Relaxed surfaces of PdSe (R-3m)

Miller indices refer to the conventional cell with roughly a = 3.8 Å, c = 19.6 Å. A slab's termination, or an adsorbate's site, needn't be the most stable one. Unless it was free, the lattice is the bulk crystal's, which may come from another functional.

A (0001) slab (4 Pd and 4 Se atoms), relaxed in r2SCAN:
8
Lattice="3.7738 0 0 -1.8869 3.2682 0 0 0 24.5091" pbc="T T F"
Se 0 0 7.176
Pd 0 2.179 8.272
Pd 1.887 1.089 9.826
Se 0 0 10.972
Se 0 2.179 13.537
Pd 1.887 1.089 14.683
Pd 0 0 16.238
Se 0 2.179 17.333
